Relaxed structures from a DFT study of these cases:
- a Si dangling bond (backed by one Ge, one O and one Si) with Sb in place of the Si near the interface of HfO2/SiO2 on Si0.75Ge0.25(001) strained to Si
- a Si dangling bond (backed by one Ge, one O and one Si) near the interface of HfO2/SiO2 on Si0.75Ge0.25(001) strained to Si

They can include metastable forms and reference structures, such as a clean host or a free molecule. Learned potentials proposed many of the starting structures, and made any amorphous part.

A periodic cell (Ge22H3Hf33O130SbSi99), relaxed in HSE06:
288
Lattice="10.8885 0 0 0 10.8885 0 1.0626 -0.3853 38.1647" pbc="T T T"
O 2.849 2.763 0.105
Si 4.052 3.86 0.236
O 8.323 8.135 0.152
Si 9.483 9.271 0.213
Si 1.603 1.746 0.342
Si 2.006 7.07 0.299
Si 4.075 9.396 0.29
Si 7.212 6.987 0.414
Si 7.503 1.804 0.505
Si 9.139 3.568 0.505
Si 0.253 8.143 1.509
Ge 2.835 0.06 1.558
Si 8.521 0.053 1.643
Si 5.681 2.779 1.624
Si 3.076 5.513 1.639
Ge 5.592 8.185 1.639
Ge 8.308 5.392 1.747
Ge 0.07 2.755 1.773
Si 4.302 1.379 2.949
Ge 1.563 4.219 2.995
Si 9.818 6.795 2.965
Si 1.524 9.525 2.98
Ge 7.025 9.62 2.975
Si 6.918 4.095 3.145
Si 4.34 6.807 3.116
Si 9.77 1.294 3.183
Ge 8.409 8.164 4.347
Si 5.62 0.047 4.378
Ge 2.936 2.744 4.356
Si 8.352 2.718 4.429
Si 0.209 5.514 4.434
Si 2.918 8.204 4.372
Si 0.264 -0.041 4.475
Si 5.655 5.478 4.52
Si 1.595 1.375 5.803
Si 6.981 1.373 5.753
Si 4.262 4.111 5.784
Si 9.743 4.104 5.774
Si 7.049 6.837 5.824
Si 1.572 6.86 5.753
Si 9.746 9.524 5.774
Si 4.292 9.554 5.767
Ge 8.362 0.009 7.134
Ge 5.615 2.723 7.142
Si 2.975 0.051 7.161
Si 0.217 2.742 7.152
Ge 2.911 5.489 7.159
Si 8.421 5.481 7.164
Si 5.664 8.203 7.161
Ge 11.075 8.153 7.168
Si 9.744 1.382 8.515
Si 1.55 4.11 8.544
Ge 7.009 4.127 8.527
Si 4.325 6.828 8.538
Ge 1.577 9.576 8.534
Si 4.297 1.376 8.586
Si 9.729 6.806 8.597
Si 7.013 9.542 8.559
Si 5.697 0.035 9.93
Si 11.045 0.018 9.895
Ge 8.361 2.703 9.938
Si 2.955 2.802 9.898
Si 5.647 5.478 9.927
Si 11.103 5.453 9.941
Ge 2.97 8.184 9.946
Si 8.366 8.193 9.938
Si 1.555 1.407 11.127
Si 4.333 4.12 11.338
Si 9.703 4.121 11.267
Si 1.566 6.814 11.314
Si 6.992 6.835 11.279
Si 4.379 9.569 11.282
Si 9.699 9.569 11.333
Si 7.006 1.349 11.393
Ge 2.964 0.117 12.502
Ge 11.029 2.652 12.534
Si 11.097 8.204 12.648
Si 3.007 5.547 12.669
Ge 8.334 5.466 12.68
Ge 5.687 8.193 12.741
Si 8.344 -0.012 12.795
Si 5.673 2.74 12.76
Ge 1.609 4.038 13.805
Si 1.65 9.596 13.859
Si 9.727 6.879 14.02
Si 4.307 1.326 14.071
Si 9.761 1.329 14.082
Si 7.005 4.098 14.163
Si 4.246 6.909 14.181
Ge 7.04 9.525 14.339
Si 2.653 2.49 15.211
Si 0.548 0.172 15.281
Si 3.261 8.769 15.338
Si 8.738 2.993 15.357
Si 5.851 5.75 15.44
Si 5.061 10.409 15.387
Sb 11.232 5.472 15.533
Si 8.255 7.833 15.608
O 1.575 1.368 15.705
O 9.801 4.097 15.889
O 7.064 6.756 15.866
O 3.02 3.309 16.563
O 8.146 2.183 16.657
O 11.197 10.244 16.69
H 5.295 -0.053 16.796
O 2.479 8.654 16.809
O 5.135 5.391 16.861
O 8.914 8.045 17.105
Si 1.277 9.36 17.664
Si 2.571 3.372 18.113
O 6.452 3.522 18.067
Si 7.841 2.694 18.158
O 1.046 3.961 18.247
O 10.029 5.898 18.199
Si 5.305 4.636 18.269
Si 9.79 7.494 18.362
O 11.222 8.244 18.36
O 2.66 1.896 18.735
O 9.196 3.45 18.673
O 3.81 4.212 18.768
Si 10.477 4.461 18.829
O 1.955 10.258 18.826
O 7.442 1.473 19.114
O 5.929 5.557 19.448
Si 2.05 0.748 19.674
O 9.015 7.753 19.788
O 11.436 1.251 20.048
O 6.651 10.056 20.136
Si 7.517 0.528 20.407
O 10.706 4.694 20.396
O 9.111 0.243 20.605
O 2.913 0.573 21.021
Si 6.36 5.176 20.964
Si 10.374 1.015 21.215
O 7.799 4.522 21.254
Si 9.181 7.976 21.388
Hf 5.978 8.783 21.46
O 5.253 4.154 21.595
O 6.354 6.648 21.664
O 7.056 1.192 21.796
O 3.225 5.754 21.835
O 10.338 8.935 21.788
Hf 9.686 4.444 21.999
O 4.133 8.221 22.044
O 10.014 2.395 22.062
O 9.296 6.56 22.227
O 7.833 8.543 22.202
O 2.832 3.142 22.334
O 1.539 7.699 22.318
Si 3.865 4.364 22.358
O 11.032 0.268 22.496
Si 2.998 7.183 22.537
O 5.396 10.249 22.739
Hf 3.119 1.029 22.933
O 11.256 4.793 23.316
Hf 0.683 9.229 23.298
O 2.58 9.954 23.446
Hf 7.559 6.624 23.487
Hf 6.562 0.838 23.685
O 4.873 1.926 23.734
O 1.57 1.811 23.884
O 3.822 4.594 24.012
O 6.451 4.999 23.989
Hf 10.421 1.534 24.112
O 8.835 4.857 24.11
O 8.39 1.976 24.165
O 3.332 7.205 24.209
O 5.862 7.598 24.208
Hf 1.825 3.821 24.34
Hf 4.427 9.187 24.291
O 11.445 7.82 24.827
Hf 10.408 6.025 24.892
O 8.71 7.429 24.944
O 10.625 10.603 24.897
O 6.206 10.145 25.055
O 3.698 0.32 25.232
Hf 7.48 3.598 25.179
Hf 5.024 5.909 25.153
O 10.989 3.053 25.422
O 1.358 5.475 25.619
O 6.557 1.668 25.688
Hf 4.52 2.178 25.868
O 2.697 2.997 26.054
O 5.567 3.998 26.095
Hf 2.14 7.306 26.174
O 3.693 8.764 26.19
O 6.682 6.258 26.492
O 3.738 6.016 26.672
O 8.595 9.757 26.682
O 9.771 5.987 26.768
Hf 6.812 -0.255 26.916
Hf 8.286 7.57 26.944
O 1.444 0.762 27.021
O 1.267 9.111 27.037
Hf 10.514 10.418 26.953
O 7.97 3.743 27.073
Hf 3.007 10.46 27.076
O 9.917 1.445 27.208
Hf 0.924 2.7 27.323
O 4.678 0.89 27.51
O 6.493 8.813 27.723
Hf 6.497 4.909 28.061
O 1.927 6.89 28.23
O 9.962 7.923 28.182
O 7.248 1.13 28.343
O 10.373 3.903 28.363
Hf 8.86 2.488 28.542
O 2.229 3.774 28.483
O 4.896 3.672 28.635
Hf 3.365 5.458 28.656
O 8.012 6.164 28.708
Hf 9.944 5.848 28.908
O 5.204 6.388 29.008
O 2.759 9.705 29.037
O 10.609 10.317 29.032
Hf 0.819 8.499 29.139
Hf 5.584 1.872 29.363
O 0.911 1.857 29.522
O 7.287 3.455 29.571
Hf 5.76 8.324 29.554
O 5.393 10.473 29.809
O 3.72 1.497 30.061
O 11.052 6.925 30.274
O 9.256 1.858 30.429
Hf 2.346 2.959 30.365
O 2.883 5.094 30.539
O 7.371 8.208 30.538
Hf 10.882 0.473 30.744
Hf 3.599 10.355 30.685
O 9.534 4.634 30.917
O 0.892 9.345 31.046
O 4.405 8.472 31.058
O 5.846 2.482 31.406
Hf 7.92 3.227 31.561
O 1.938 0.833 31.764
O 1.056 3.672 31.826
Si 10.576 4.481 32.13
Si 7.708 8.398 32.103
O 3.504 3.375 32.224
O 7.068 4.91 32.248
Hf 11.155 7.851 32.304
O 9.873 0.087 32.44
O 2.393 7.2 32.422
O 9.166 7.835 32.361
O 7.461 9.941 32.487
Hf 2.51 5.174 32.62
Si 4.823 2.586 32.675
O 7.808 1.695 32.797
O 11.235 5.797 32.776
O 6.503 7.579 32.917
O 3.208 9.828 32.861
O 4.244 1.107 33.04
Si 8.406 0.236 33.09
O 4.729 5.941 33.107
Hf 4.052 7.941 33.123
Si 2.737 0.461 33.152
O 9.769 3.571 33.239
Si 6.377 5.93 33.255
O 5.424 3.297 34.012
O 11.184 8.7 34.097
O 1.917 0.772 34.469
O 2.438 5.191 34.581
O 8.262 0.054 34.713
O 7.187 5.834 34.667
Si 9.982 3.417 34.898
O 3.417 7.6 34.979
O 11.508 2.869 35.24
O 8.795 2.484 35.429
O 9.627 4.892 35.438
O 9.263 7.448 35.411
O 3.485 2.517 35.496
Si 5.109 2.775 35.539
Si 10.757 8.123 35.53
Si 1.954 1.941 35.6
Si 8.486 6.046 35.628
Si 2.442 6.439 35.603
Si 7.805 1.225 35.723
O 6.194 1.551 35.667
O 11.826 6.968 35.888
O 5.442 3.764 36.793
O 10.813 9.193 36.781
O 1.868 1.246 37.058
O 2.849 5.87 37.072
O 7.87 5.98 37.126
O 8.114 0.769 37.23
H 10.692 3.616 37.35
H 5.791 9.585 37.25
O 4.019 7.921 37.982

A periodic cell (Ge22H3Hf33O130SbSi99, charge -1, net moment 1 μB), relaxed in HSE06:
288
Lattice="10.8885 0 0 0 10.8885 0 1.0626 -0.3853 38.1647" pbc="T T T"
O 2.887 2.781 0.114
Si 4.089 3.88 0.238
O 8.361 8.155 0.159
Si 9.522 9.291 0.21
Si 2.05 7.095 0.298
Si 4.121 9.42 0.311
Si 1.64 1.765 0.358
Si 7.25 7.007 0.426
Si 7.542 1.826 0.512
Si 9.182 3.593 0.521
Si 0.3 8.174 1.516
Ge 2.882 0.085 1.581
Si 5.726 2.808 1.637
Si 3.122 5.54 1.645
Si 8.569 0.079 1.651
Ge 5.64 8.213 1.663
Ge 0.116 2.785 1.794
Ge 8.355 5.42 1.765
Si 4.353 1.41 2.972
Ge 1.615 4.25 3.017
Si 9.87 6.827 2.984
Si 1.571 9.551 3.003
Ge 7.077 9.65 2.997
Si 4.385 6.832 3.135
Si 9.817 1.321 3.201
Si 6.968 4.122 3.167
Si 5.678 0.083 4.406
Ge 2.993 2.779 4.385
Si 2.973 8.235 4.399
Ge 8.467 8.2 4.375
Si 0.318 -0.007 4.5
Si 8.407 2.751 4.459
Si 5.709 5.511 4.545
Si 0.27 5.555 4.46
Si 1.652 1.409 5.833
Si 7.039 1.408 5.792
Si 4.321 4.146 5.818
Si 9.807 4.143 5.802
Si 1.633 6.897 5.795
Si 4.35 9.588 5.798
Si 9.804 9.561 5.807
Si 7.105 6.873 5.854
Ge 8.428 0.049 7.177
Si 3.038 0.089 7.197
Si 0.286 2.788 7.188
Ge 5.677 2.765 7.185
Ge 2.982 5.528 7.203
Si 8.489 5.525 7.195
Ge 0.251 8.202 7.211
Si 5.727 8.243 7.2
Si 4.358 1.415 8.631
Si 9.814 1.433 8.554
Si 1.624 4.148 8.594
Ge 7.084 4.171 8.564
Si 4.401 6.866 8.59
Si 9.795 6.85 8.64
Ge 1.641 9.628 8.586
Si 7.079 9.58 8.604
Si 5.769 0.083 9.975
Si 11.121 0.093 9.95
Si 3.034 2.848 9.962
Ge 8.434 2.752 9.986
Si 0.281 5.493 9.985
Si 5.747 5.526 9.981
Ge 3.029 8.218 9.991
Si 8.442 8.244 9.993
Si 1.616 1.483 11.216
Si 9.771 4.17 11.327
Si 4.445 9.609 11.31
Si 7.082 1.403 11.447
Si 4.445 4.161 11.393
Si 1.628 6.847 11.369
Si 7.098 6.87 11.356
Si 9.773 9.642 11.378
Ge 3.041 0.158 12.54
Ge 11.086 2.738 12.645
Si 3.079 5.561 12.705
Si 11.144 8.245 12.688
Ge 8.451 5.51 12.791
Ge 5.754 8.234 12.767
Si 8.423 0.063 12.861
Si 5.798 2.802 12.85
Ge 1.667 4.126 13.929
Si 1.724 9.617 13.877
Si 4.391 1.369 14.1
Si 9.856 6.922 14.142
Si 9.826 1.406 14.198
Si 4.31 6.944 14.196
Si 7.161 4.137 14.308
Ge 7.095 9.573 14.354
Si 2.725 2.505 15.246
Si 0.621 0.181 15.302
Si 3.327 8.794 15.364
Si 5.12 10.447 15.424
Si 5.902 5.796 15.483
Sb 0.912 6.011 15.515
Si 8.293 7.895 15.639
O 1.67 1.356 15.725
Si 8.801 2.945 15.663
O 7.096 6.825 15.912
O 9.837 3.825 16.549
O 3.119 3.275 16.61
O 7.901 2.003 16.674
O 11.245 10.237 16.693
H 5.369 -0.019 16.829
O 2.563 8.7 16.844
O 5.121 5.458 16.875
O 8.909 8.206 17.126
Si 1.306 9.34 17.674
O 6.053 3.296 17.951
O 9.89 5.911 17.96
Si 7.488 2.562 18.142
Si 2.459 3.386 18.095
O 0.925 3.863 18.075
Si 5.138 4.589 18.231
Si 10.158 4.29 18.26
Si 9.785 7.473 18.297
O 11.247 8.193 18.322
O 8.724 3.444 18.7
O 2.636 1.931 18.777
O 3.617 4.346 18.768
O 1.951 10.247 18.848
O 7.122 1.361 19.136
O 5.951 5.385 19.393
Si 2.024 0.752 19.669
O 9.04 7.679 19.754
O 11.395 1.216 20.017
O 10.443 4.545 19.971
O 6.608 9.926 20.159
Si 7.426 0.432 20.393
O 9.045 0.248 20.47
Si 6.305 5.102 20.935
O 2.871 0.561 21.028
Si 10.296 0.994 21.144
Si 9.181 7.917 21.344
O 7.743 4.548 21.381
Hf 5.928 8.699 21.501
O 5.191 4.087 21.562
O 6.239 6.587 21.606
Hf 9.745 4.431 21.693
O 10.293 8.927 21.744
O 7.046 1.067 21.82
O 3.174 5.724 21.817
O 9.948 2.379 21.987
O 4.048 8.201 22.023
O 9.352 6.503 22.189
O 7.812 8.416 22.163
O 2.782 3.113 22.323
Si 3.818 4.333 22.335
O 1.463 7.656 22.317
O 10.914 0.246 22.451
Si 2.929 7.151 22.518
O 5.322 10.216 22.746
Hf 3.091 0.992 22.928
O 11.208 4.724 23.199
Hf 11.507 9.223 23.27
Hf 7.542 6.491 23.379
O 2.517 9.925 23.439
Hf 6.509 0.783 23.697
O 4.842 1.909 23.729
O 1.515 1.766 23.839
Hf 10.355 1.536 24.035
O 3.775 4.569 23.988
O 6.382 4.933 23.964
O 8.779 4.822 24.137
O 5.82 7.544 24.113
O 8.328 1.933 24.151
O 3.275 7.178 24.191
Hf 1.768 3.786 24.272
Hf 4.375 9.138 24.271
Hf 10.358 5.992 24.785
O 11.376 7.82 24.8
O 8.635 7.378 24.857
O 10.579 10.614 24.866
Hf 7.451 3.571 25.139
Hf 4.985 5.888 25.117
O 6.157 10.087 25.057
O 3.662 0.296 25.215
O 10.946 3.03 25.38
O 1.308 5.456 25.523
O 6.51 1.62 25.694
Hf 4.48 2.168 25.851
O 2.647 2.975 26.013
O 5.528 3.978 26.094
Hf 2.074 7.279 26.13
O 3.641 8.729 26.171
O 6.628 6.252 26.462
O 3.681 5.99 26.637
O 8.561 9.738 26.638
O 9.753 5.993 26.697
Hf 6.782 -0.272 26.9
Hf 8.258 7.54 26.858
Hf 10.478 10.408 26.911
O 1.412 0.747 27.01
O 7.929 3.723 27.049
O 1.228 9.1 27.007
Hf 2.973 10.439 27.046
O 9.889 1.434 27.199
Hf 0.89 2.687 27.272
O 4.626 0.883 27.504
O 6.463 8.799 27.71
Hf 6.46 4.891 28.023
O 9.928 7.916 28.132
O 1.853 6.852 28.189
O 7.216 1.114 28.336
O 10.344 3.899 28.325
Hf 8.826 2.485 28.516
O 2.198 3.757 28.453
O 4.86 3.659 28.632
Hf 3.324 5.449 28.62
O 7.991 6.143 28.655
Hf 9.926 5.855 28.838
O 5.166 6.379 28.98
O 2.73 9.675 29.011
O 10.576 10.306 29.01
Hf 11.668 8.495 29.104
Hf 5.551 1.856 29.347
O 0.889 1.85 29.522
Hf 5.742 8.308 29.534
O 7.256 3.449 29.555
O 5.357 10.454 29.793
O 3.693 1.48 30.062
O 11.002 6.931 30.246
Hf 2.328 2.955 30.341
O 9.226 1.845 30.407
O 2.846 5.094 30.514
O 7.349 8.203 30.533
Hf 10.857 0.467 30.719
Hf 3.558 10.332 30.662
O 9.519 4.605 30.915
O 4.385 8.457 31.045
O 0.885 9.339 31.02
O 5.832 2.467 31.397
Hf 7.901 3.223 31.535
O 1.917 0.82 31.766
O 1.052 3.662 31.82
Si 10.568 4.466 32.121
Si 7.696 8.404 32.094
O 3.503 3.384 32.205
O 7.066 4.906 32.254
Hf 11.143 7.845 32.277
O 9.863 0.085 32.43
O 2.385 7.195 32.409
O 9.156 7.847 32.355
O 7.45 9.946 32.487
Hf 2.498 5.17 32.603
Si 4.813 2.585 32.668
O 11.228 5.793 32.749
O 7.808 1.703 32.794
O 6.499 7.581 32.919
O 3.206 9.826 32.853
Si 8.4 0.243 33.086
Si 2.727 0.458 33.148
O 4.228 1.116 33.051
O 4.732 5.941 33.108
Hf 4.048 7.937 33.104
O 9.788 3.568 33.255
Si 6.379 5.931 33.258
O 5.423 3.294 34.006
O 11.19 8.688 34.08
O 1.925 0.771 34.48
O 2.436 5.202 34.571
O 8.266 0.064 34.712
O 7.196 5.841 34.672
Si 9.999 3.424 34.906
O 3.418 7.611 34.967
O 11.523 2.871 35.26
O 8.812 2.49 35.44
O 9.637 4.898 35.449
O 9.273 7.455 35.413
O 3.498 2.523 35.507
Si 5.122 2.782 35.538
Si 10.77 8.126 35.522
Si 1.97 1.94 35.611
Si 8.497 6.053 35.634
Si 2.452 6.449 35.595
Si 7.821 1.234 35.73
O 6.211 1.562 35.674
O 11.835 6.972 35.891
O 5.464 3.776 36.789
O 10.837 9.203 36.771
O 1.899 1.252 37.076
O 2.879 5.9 37.069
O 7.893 6 37.14
O 8.137 0.785 37.241
H 5.839 9.615 37.275
H 10.737 3.647 37.367
O 4.073 7.942 37.987

A periodic cell (Ge22H3Hf33O130SbSi99, charge -2), relaxed in HSE06:
288
Lattice="10.8885 0 0 0 10.8885 0 1.0626 -0.3853 38.1647" pbc="T T T"
O 2.895 2.787 0.096
O 8.37 8.16 0.138
Si 4.096 3.886 0.237
Si 9.528 9.3 0.207
Si 2.057 7.104 0.3
Si 4.128 9.426 0.31
Si 1.65 1.772 0.361
Si 7.257 7.016 0.426
Si 7.547 1.833 0.516
Si 9.189 3.599 0.52
Si 0.307 8.187 1.514
Ge 2.891 0.092 1.581
Si 5.732 2.818 1.638
Si 3.131 5.548 1.643
Si 8.576 0.085 1.652
Ge 5.65 8.223 1.663
Ge 0.126 2.797 1.793
Ge 8.365 5.43 1.763
Si 4.362 1.419 2.974
Ge 1.628 4.259 3.018
Si 9.879 6.84 2.982
Si 1.579 9.56 3.004
Ge 7.087 9.658 3.002
Si 4.396 6.839 3.133
Si 9.827 1.329 3.2
Si 6.977 4.132 3.167
Si 5.688 0.093 4.408
Ge 3.003 2.787 4.39
Si 2.983 8.243 4.397
Ge 8.477 8.208 4.38
Si 0.327 0.003 4.502
Si 8.419 2.761 4.459
Si 5.72 5.519 4.547
Si 0.285 5.571 4.454
Si 1.661 1.417 5.839
Si 7.05 1.419 5.793
Si 4.332 4.155 5.823
Si 9.824 4.16 5.795
Si 1.646 6.909 5.798
Si 4.359 9.596 5.797
Si 9.815 9.57 5.812
Si 7.114 6.881 5.859
Si 3.048 0.094 7.201
Ge 8.438 0.06 7.181
Si 0.297 2.807 7.185
Ge 5.69 2.774 7.19
Ge 2.994 5.538 7.209
Si 8.509 5.535 7.193
Ge 0.265 8.214 7.217
Si 5.734 8.252 7.203
Si 9.827 1.454 8.547
Si 4.366 1.422 8.634
Si 1.635 4.16 8.599
Ge 7.106 4.183 8.559
Si 4.411 6.877 8.599
Si 9.812 6.86 8.643
Ge 1.654 9.636 8.599
Si 7.088 9.586 8.607
Si 11.13 0.121 9.943
Si 5.774 0.085 9.979
Ge 8.446 2.761 9.99
Si 3.052 2.859 9.964
Si 0.296 5.506 9.993
Si 5.774 5.537 9.973
Ge 3.025 8.21 10.01
Si 8.459 8.259 9.991
Si 1.628 1.501 11.221
Si 9.784 4.178 11.334
Si 4.453 9.607 11.317
Si 7.09 1.406 11.447
Si 4.469 4.18 11.379
Si 1.627 6.845 11.41
Si 7.123 6.88 11.354
Si 9.792 9.667 11.363
Ge 3.038 0.158 12.542
Ge 11.107 2.759 12.662
Si 3.08 5.543 12.722
Si 11.126 8.247 12.7
Si 5.801 2.808 12.838
Ge 8.473 5.525 12.802
Ge 5.766 8.224 12.768
Si 8.431 0.064 12.851
Si 1.725 9.6 13.873
Ge 1.663 4.159 13.967
Si 4.392 1.376 14.091
Si 9.834 1.405 14.191
Si 4.296 6.944 14.19
Si 9.886 6.923 14.162
Si 7.168 4.139 14.298
Ge 7.1 9.577 14.349
Si 2.718 2.504 15.24
Si 0.631 0.175 15.293
Sb 1.04 6.169 15.428
Si 3.329 8.786 15.351
Si 5.12 10.454 15.418
Si 5.902 5.802 15.466
Si 8.297 7.885 15.628
O 1.676 1.346 15.738
Si 8.793 2.931 15.658
O 7.088 6.829 15.923
O 3.132 3.251 16.617
O 9.819 3.783 16.575
O 7.883 1.996 16.675
O 11.245 10.23 16.69
H 5.401 0.015 16.811
O 5.126 5.442 16.863
O 2.592 8.73 16.857
O 8.907 8.194 17.128
Si 1.309 9.332 17.663
O 6.046 3.283 17.978
O 9.856 5.885 17.994
Si 7.486 2.554 18.142
Si 2.455 3.378 18.086
O 0.915 3.826 18.096
Si 10.154 4.268 18.234
Si 5.128 4.581 18.216
Si 9.794 7.453 18.278
O 11.254 8.18 18.319
O 8.718 3.423 18.732
O 2.648 1.928 18.789
O 3.61 4.345 18.767
O 1.928 10.238 18.862
O 7.119 1.345 19.135
O 5.941 5.384 19.386
Si 2.019 0.75 19.66
O 9.064 7.675 19.758
O 11.394 1.228 20.02
O 10.445 4.528 19.98
O 6.611 9.917 20.163
Si 7.427 0.426 20.39
O 9.045 0.24 20.483
Si 6.275 5.107 20.925
O 2.86 0.555 21.031
Si 10.297 0.995 21.142
Si 9.187 7.904 21.341
O 7.721 4.612 21.433
Hf 5.915 8.689 21.489
O 5.177 4.077 21.558
O 6.171 6.583 21.609
Hf 9.743 4.426 21.682
O 7.042 1.062 21.819
O 3.163 5.724 21.821
O 10.26 8.941 21.78
O 9.934 2.373 21.995
O 4.03 8.21 22.045
O 7.794 8.371 22.145
O 9.381 6.501 22.209
O 2.766 3.112 22.325
Si 3.805 4.33 22.331
O 1.448 7.657 22.321
O 10.93 0.254 22.449
Si 2.913 7.15 22.521
O 5.324 10.204 22.744
Hf 3.076 0.989 22.919
O 11.203 4.714 23.197
Hf 7.53 6.454 23.339
Hf 11.499 9.229 23.276
O 2.513 9.926 23.449
Hf 6.5 0.777 23.689
O 4.832 1.901 23.724
O 1.511 1.766 23.851
Hf 10.349 1.538 24.028
O 3.767 4.563 23.987
O 6.369 4.914 23.972
O 8.771 4.803 24.14
O 5.809 7.526 24.114
O 8.32 1.922 24.157
O 3.258 7.169 24.195
Hf 1.762 3.784 24.273
Hf 4.371 9.124 24.262
Hf 10.345 5.993 24.76
O 8.608 7.356 24.838
O 11.361 7.824 24.804
O 10.569 10.615 24.865
Hf 7.445 3.561 25.141
Hf 4.979 5.882 25.117
O 6.15 10.079 25.054
O 3.658 0.294 25.224
O 10.938 3.024 25.383
O 1.292 5.457 25.516
O 6.499 1.614 25.693
Hf 4.47 2.163 25.847
O 2.64 2.975 26.018
O 5.521 3.971 26.106
Hf 2.062 7.275 26.125
O 3.632 8.723 26.167
O 6.613 6.25 26.47
O 3.669 5.984 26.636
O 8.554 9.729 26.629
O 9.742 5.994 26.682
Hf 8.249 7.529 26.836
Hf 10.471 10.402 26.908
Hf 6.779 10.615 26.891
O 1.405 0.742 27.012
O 1.222 9.098 27.007
Hf 2.969 10.434 27.042
O 7.922 3.719 27.052
O 9.881 1.427 27.203
Hf 0.883 2.682 27.269
O 4.617 0.886 27.508
O 6.447 8.804 27.708
Hf 6.451 4.886 28.024
O 9.925 7.915 28.12
O 1.841 6.847 28.187
O 7.209 1.11 28.334
O 10.337 3.897 28.32
Hf 8.82 2.482 28.515
O 2.188 3.758 28.453
O 4.85 3.662 28.645
Hf 3.317 5.448 28.618
O 7.988 6.137 28.651
Hf 9.923 5.857 28.822
O 5.158 6.381 28.981
O 2.726 9.67 29.011
O 10.568 10.303 29.01
Hf 11.661 8.493 29.1
Hf 5.544 1.851 29.346
O 0.884 1.848 29.524
Hf 5.734 8.309 29.53
O 7.25 3.445 29.556
O 5.35 10.458 29.8
O 3.685 1.478 30.063
O 10.991 6.931 30.24
Hf 2.324 2.956 30.339
O 9.221 1.841 30.405
O 2.837 5.095 30.514
O 7.344 8.206 30.529
Hf 10.851 0.465 30.718
Hf 3.549 10.331 30.663
O 9.514 4.598 30.914
O 4.379 8.457 31.043
O 0.882 9.336 31.018
O 5.827 2.464 31.396
Hf 7.896 3.221 31.533
O 1.911 0.815 31.767
O 1.048 3.658 31.821
Si 10.563 4.462 32.119
Si 7.691 8.404 32.09
O 3.5 3.384 32.203
O 7.062 4.906 32.25
O 9.151 7.846 32.348
Hf 11.139 7.843 32.274
O 9.859 0.083 32.429
O 2.381 7.193 32.406
O 7.447 9.945 32.487
Hf 2.492 5.168 32.603
Si 4.809 2.584 32.667
O 11.224 5.79 32.744
O 7.804 1.701 32.79
O 6.496 7.58 32.914
O 3.202 9.825 32.853
O 4.222 1.115 33.048
Si 8.397 0.242 33.087
Si 2.722 0.457 33.148
O 4.73 5.94 33.107
Hf 4.044 7.935 33.102
O 9.785 3.566 33.254
Si 6.377 5.93 33.257
O 5.422 3.293 34.002
O 11.186 8.69 34.072
O 1.923 0.771 34.48
O 2.435 5.206 34.569
O 8.263 0.065 34.712
O 7.196 5.843 34.668
Si 9.998 3.424 34.907
O 3.415 7.614 34.962
O 11.522 2.871 35.254
O 8.809 2.492 35.434
O 9.636 4.901 35.442
O 9.272 7.458 35.402
O 3.496 2.527 35.496
Si 5.121 2.784 35.539
Si 10.768 8.131 35.519
Si 1.97 1.941 35.613
Si 8.497 6.057 35.634
Si 2.45 6.452 35.596
Si 7.819 1.235 35.734
O 6.209 1.561 35.67
O 11.831 6.973 35.88
O 5.468 3.783 36.781
O 10.84 9.21 36.761
O 1.904 1.255 37.075
O 2.879 5.909 37.067
O 7.895 6.007 37.137
O 8.14 0.791 37.241
H 5.843 9.619 37.27
H 10.735 3.645 37.36
O 4.082 7.946 37.977
